Relaxed surfaces of MnCo5Al4 (R-3m)

Miller indices refer to the conventional cell with roughly a = 4.0 Å, c = 24.6 Å. A slab's termination, or an adsorbate's site, needn't be the most stable one. Unless it was free, the lattice is the bulk crystal's, which may come from another functional.

A (1 0 -1 10) slab (48 Al, 60 Co and 12 Mn atoms), relaxed in r2SCAN:
120
Lattice="4.0083 0 0 0 28.3612 0 0 0 24.3634" pbc="T T F"
Co 0 4.286 7.126
Co 0 9.924 7.148
Al 2.004 11.341 7.118
Co 0 18.466 7.126
Co 0 24.105 7.148
Al 2.004 25.522 7.118
Co 0 1.347 7.173
Mn 2.004 2.81 7.18
Al 2.004 5.671 7.213
Co 0 7.117 7.151
Al 2.004 8.535 7.153
Co 0 12.746 7.186
Al 2.004 14.166 7.158
Co 0 15.528 7.173
Mn 2.004 16.991 7.18
Al 2.004 19.852 7.213
Co 0 21.298 7.151
Al 2.004 22.715 7.153
Co 0 26.927 7.186
Al 2.004 28.347 7.158
Al 0 2.838 9.12
Mn 0 5.677 9.121
Al 0 11.329 9.146
Al 0 17.019 9.12
Mn 0 19.858 9.121
Al 0 25.51 9.146
Co 2.004 1.403 9.215
Co 2.004 4.231 9.195
Co 2.004 7.107 9.172
Al 0 8.502 9.17
Co 2.004 9.943 9.186
Co 2.004 12.752 9.212
Al 0 14.165 9.164
Co 2.004 15.584 9.215
Co 2.004 18.411 9.195
Co 2.004 21.287 9.172
Al 0 22.683 9.17
Co 2.004 24.124 9.186
Co 2.004 26.933 9.212
Al 0 28.346 9.164
Al 2.004 5.678 11.147
Al 2.004 19.859 11.147
Co 0 1.408 11.179
Al 2.004 2.826 11.187
Co 0 4.231 11.176
Co 0 7.068 11.184
Mn 2.004 8.509 11.168
Co 0 9.933 11.162
Al 2.004 11.313 11.218
Co 0 12.76 11.17
Al 2.004 14.173 11.198
Co 0 15.588 11.179
Al 2.004 17.007 11.187
Co 0 18.412 11.176
Co 0 21.248 11.184
Mn 2.004 22.689 11.168
Co 0 24.113 11.162
Al 2.004 25.494 11.218
Co 0 26.941 11.17
Al 2.004 28.353 11.198
Al 0 8.514 13.145
Al 0 22.695 13.145
Co 2.004 1.416 13.187
Al 0 2.821 13.176
Co 2.004 4.239 13.185
Al 0 5.655 13.165
Co 2.004 7.068 13.193
Co 2.004 9.895 13.202
Mn 0 11.319 13.195
Co 2.004 12.76 13.179
Al 0 14.149 13.216
Co 2.004 15.597 13.187
Al 0 17.001 13.176
Co 2.004 18.42 13.185
Al 0 19.835 13.165
Co 2.004 21.248 13.193
Co 2.004 24.076 13.202
Mn 0 25.499 13.195
Co 2.004 26.94 13.179
Al 0 28.33 13.216
Co 0 4.244 15.148
Co 0 18.425 15.148
Co 0 1.416 15.168
Al 2.004 2.809 15.243
Al 2.004 5.662 15.199
Co 0 7.075 15.151
Al 2.004 8.498 15.217
Co 0 9.884 15.177
Al 2.004 11.325 15.194
Co 0 12.721 15.191
Mn 2.004 14.151 15.242
Co 0 15.597 15.168
Al 2.004 16.989 15.243
Al 2.004 19.843 15.199
Co 0 21.256 15.151
Al 2.004 22.679 15.217
Co 0 24.065 15.177
Al 2.004 25.506 15.194
Co 0 26.901 15.191
Mn 2.004 28.331 15.242
Co 2.004 1.361 17.238
Mn 0 2.837 17.184
Co 2.004 4.3 17.19
Al 0 5.661 17.205
Co 2.004 7.081 17.178
Al 0 8.487 17.245
Co 2.004 9.904 17.215
Al 0 11.293 17.211
Co 2.004 12.711 17.212
Al 0 14.157 17.151
Co 2.004 15.542 17.238
Mn 0 17.017 17.184
Co 2.004 18.481 17.19
Al 0 19.842 17.205
Co 2.004 21.262 17.178
Al 0 22.667 17.245
Co 2.004 24.084 17.215
Al 0 25.474 17.211
Co 2.004 26.891 17.212
Al 0 28.337 17.151

A (11-20) slab (48 Al, 60 Co and 12 Mn atoms, net moment 3.8 μB), relaxed in r2SCAN:
120
Lattice="6.9426 0 0 -2.3142 16.3952 0 0 0 24.3008" pbc="T T F"
Mn 3.471 0 7.135
Co 5.82 0.833 7.108
Al 1.198 1.634 7.135
Co 3.49 2.505 7.133
Al 5.798 3.271 7.118
Co 1.16 4.091 7.145
Al 3.457 4.926 7.095
Al 1.118 6.559 7.145
Co 3.423 7.349 7.127
Mn -1.157 8.198 7.128
Co 1.205 9.046 7.127
Al 3.511 9.837 7.145
Al 1.171 11.47 7.095
Co 3.469 12.304 7.145
Al -1.17 13.124 7.118
Co 1.138 13.89 7.133
Al 3.43 14.761 7.135
Co -1.191 15.562 7.108
Co 5.761 5.685 7.164
Co -1.133 10.71 7.164
Mn 0 0 9.104
Al 4.637 1.615 9.117
Al 2.322 3.284 9.136
Al 0.007 4.909 9.137
Al 4.612 6.59 9.128
Mn 2.314 8.198 9.121
Al 0.017 9.805 9.128
Al 4.621 11.487 9.137
Al 2.306 13.111 9.136
Al -0.008 14.781 9.117
Co 2.314 0.834 9.156
Co 0.003 2.468 9.162
Co 4.633 4.104 9.171
Co 2.315 5.724 9.167
Co -0.005 7.359 9.155
Co 4.633 9.036 9.155
Co 2.313 10.671 9.167
Co -0.004 12.291 9.171
Co 4.625 13.928 9.162
Co 2.315 15.561 9.156
Co 5.788 0.849 11.139
Co 3.476 2.479 11.146
Co 5.789 5.719 11.144
Al 1.162 6.594 11.148
Al 3.467 9.801 11.148
Co -1.161 10.676 11.144
Co 1.152 13.917 11.146
Co -1.16 15.546 11.139
Mn 3.471 0 11.152
Al 1.162 1.603 11.151
Al 5.789 3.28 11.153
Co 1.161 4.098 11.152
Al 3.473 4.921 11.154
Co 3.475 7.354 11.151
Mn -1.157 8.198 11.15
Co 1.154 9.041 11.151
Al 1.155 11.474 11.154
Co 3.467 12.297 11.152
Al -1.161 13.116 11.153
Al 3.467 14.792 11.151
Mn 0 0 13.149
Al 4.633 1.603 13.149
Al 2.318 3.28 13.148
Co 4.633 4.098 13.149
Al 0.002 4.921 13.146
Co 0.003 7.354 13.15
Co 4.625 9.041 13.15
Al 4.627 11.474 13.146
Co -0.004 12.297 13.149
Al 2.31 13.116 13.148
Al -0.005 14.792 13.149
Co 2.317 0.849 13.162
Co 0.005 2.479 13.155
Co 2.318 5.719 13.157
Al 4.633 6.594 13.153
Mn 2.314 8.198 13.151
Al -0.005 9.801 13.153
Co 2.311 10.676 13.157
Co 4.623 13.917 13.155
Co 2.312 15.546 13.162
Co 5.785 0.834 15.145
Co 3.475 2.468 15.139
Co 1.162 4.104 15.13
Co 5.786 5.724 15.134
Co 3.466 7.359 15.146
Co 1.162 9.036 15.146
Co -1.158 10.671 15.134
Co 3.467 12.291 15.13
Co 1.154 13.928 15.139
Co -1.157 15.561 15.145
Mn 3.471 0 15.197
Al 1.165 1.615 15.184
Al 5.794 3.284 15.165
Al 3.478 4.909 15.163
Al 1.141 6.59 15.173
Mn -1.157 8.198 15.18
Al 3.488 9.805 15.173
Al 1.15 11.487 15.163
Al -1.165 13.111 15.165
Al 3.463 14.781 15.184
Co 2.29 5.685 17.136
Co 2.339 10.71 17.136
Mn 0 0 17.166
Co 2.348 0.833 17.193
Al 4.669 1.634 17.166
Co 0.019 2.505 17.168
Al 2.327 3.271 17.182
Co 4.631 4.091 17.156
Al -0.014 4.926 17.206
Al 4.589 6.559 17.155
Co -0.048 7.349 17.174
Mn 2.314 8.198 17.172
Co 4.677 9.046 17.174
Al 0.04 9.837 17.155
Al 4.643 11.47 17.206
Co -0.003 12.304 17.156
Al 2.302 13.124 17.182
Co 4.61 13.89 17.168
Al -0.041 14.761 17.166
Co 2.28 15.562 17.193

A (10-17) slab (40 Al, 50 Co and 10 Mn atoms), relaxed in r2SCAN:
100
Lattice="4.0083 0 0 0 23.0483 0 0 0 26.6264" pbc="T T F"
Mn 0 0.018 7.143
Co 2.004 1.495 7.402
Co 0 13.01 7.485
Al 0 2.814 7.667
Al 2.004 14.413 7.671
Co 2.004 4.221 7.876
Co 0 15.77 7.916
Al 0 5.613 8.114
Al 2.004 17.157 8.105
Co 2.004 6.982 8.343
Co 0 18.524 8.389
Al 0 8.379 8.572
Al 2.004 19.897 8.56
Co 2.004 9.761 8.862
Co 0 21.243 8.882
Al 0 11.16 9.12
Al 2.004 22.701 9.081
Co 2.004 12.549 9.267
Co 0 1.016 9.372
Mn 2.004 2.462 9.593
Mn 0 14.005 9.627
Co 0 3.859 9.863
Co 2.004 15.414 9.89
Al 2.004 5.233 10.099
Al 0 16.771 10.128
Co 0 6.646 10.361
Co 2.004 18.177 10.374
Al 2.004 8.025 10.557
Al 0 19.536 10.599
Co 0 9.418 10.865
Co 2.004 20.948 10.852
Al 2.004 10.824 11.06
Al 0 22.335 11.081
Co 2.004 0.673 11.35
Co 0 12.202 11.362
Al 2.004 13.621 11.536
Al 0 2.103 11.556
Co 2.004 3.469 11.851
Co 0 14.996 11.866
Mn 0 4.889 12.065
Mn 2.004 16.419 12.093
Co 2.004 6.288 12.301
Co 0 17.821 12.33
Al 0 7.646 12.586
Al 2.004 19.175 12.603
Co 2.004 9.081 12.802
Co 0 20.606 12.811
Al 0 10.465 13.066
Al 2.004 21.991 13.069
Co 0 0.337 13.313
Co 2.004 11.862 13.313
Al 2.004 1.732 13.557
Al 0 13.258 13.561
Co 0 3.117 13.815
Co 2.004 14.642 13.825
Al 2.004 4.548 14.024
Al 0 16.077 14.04
Co 0 5.902 14.297
Co 2.004 17.435 14.325
Mn 2.004 7.304 14.534
Mn 0 18.835 14.561
Co 0 8.727 14.76
Co 2.004 20.254 14.775
Al 2.004 10.103 15.091
Al 0 21.62 15.07
Co 2.004 0.002 15.276
Co 0 11.521 15.265
Al 0 1.389 15.545
Al 2.004 12.899 15.566
Co 2.004 2.775 15.774
Co 0 14.306 15.762
Al 0 4.187 16.027
Al 2.004 15.698 16.069
Co 2.004 5.546 16.252
Co 0 17.077 16.266
Al 0 6.952 16.498
Al 2.004 18.491 16.527
Co 2.004 8.309 16.737
Co 0 19.864 16.763
Mn 0 9.718 17
Mn 2.004 21.262 17.034
Co 0 22.708 17.254
Co 2.004 11.174 17.359
Al 2.004 1.022 17.546
Al 0 12.563 17.506
Co 0 2.481 17.744
Co 2.004 13.962 17.764
Al 2.004 3.826 18.066
Al 0 15.344 18.055
Co 0 5.198 18.237
Co 2.004 16.741 18.284
Al 2.004 6.566 18.522
Al 0 18.11 18.512
Co 0 7.953 18.71
Co 2.004 19.502 18.751
Al 2.004 9.31 18.955
Al 0 20.909 18.959
Co 0 10.713 19.141
Co 2.004 22.228 19.225
Mn 0 0.658 19.482

A (0001) slab (16 Al, 20 Co and 4 Mn atoms, net moment 4.9 μB), relaxed in r2SCAN with the first 18 atoms held:
40
Lattice="4.0083 0 0 0 6.9426 0 0 0 30.6752" pbc="T T F"
Co 0 2.314 12.009
Co 2.004 5.786 12.009
Mn 2.004 1.157 12.855
Mn 0 4.628 12.855
Co 0 0 13.701
Co 2.004 3.471 13.701
Al 0 2.314 14.464
Al 2.004 5.786 14.464
Co 2.004 1.157 15.338
Co 0 4.628 15.338
Al 0 0 16.134
Al 2.004 3.471 16.134
Co 0 2.314 16.953
Co 2.004 5.786 16.953
Al 2.004 1.157 17.773
Al 0 4.628 17.773
Co 0 0 18.569
Co 2.004 3.471 18.569
Co 0 2.378 7.334
Al 2.004 0.977 7.861
Al 0 4.806 7.865
Co 2.004 3.376 8.634
Co 0 0.056 8.781
Al 2.004 5.779 9.487
Al 0 2.305 9.661
Co 0 4.645 10.34
Co 2.004 1.138 10.403
Al 2.004 3.476 11.211
Al 0 6.934 11.233
Al 0 2.314 19.435
Al 2.004 5.783 19.478
Co 2.004 1.176 20.191
Co 0 4.604 20.195
Mn 0 6.917 20.993
Mn 2.004 3.501 21.156
Co 0 2.241 21.865
Co 2.004 5.89 22.021
Al 0 4.514 22.63
Al 2.004 1.334 22.684
Co 0 0.008 23.31
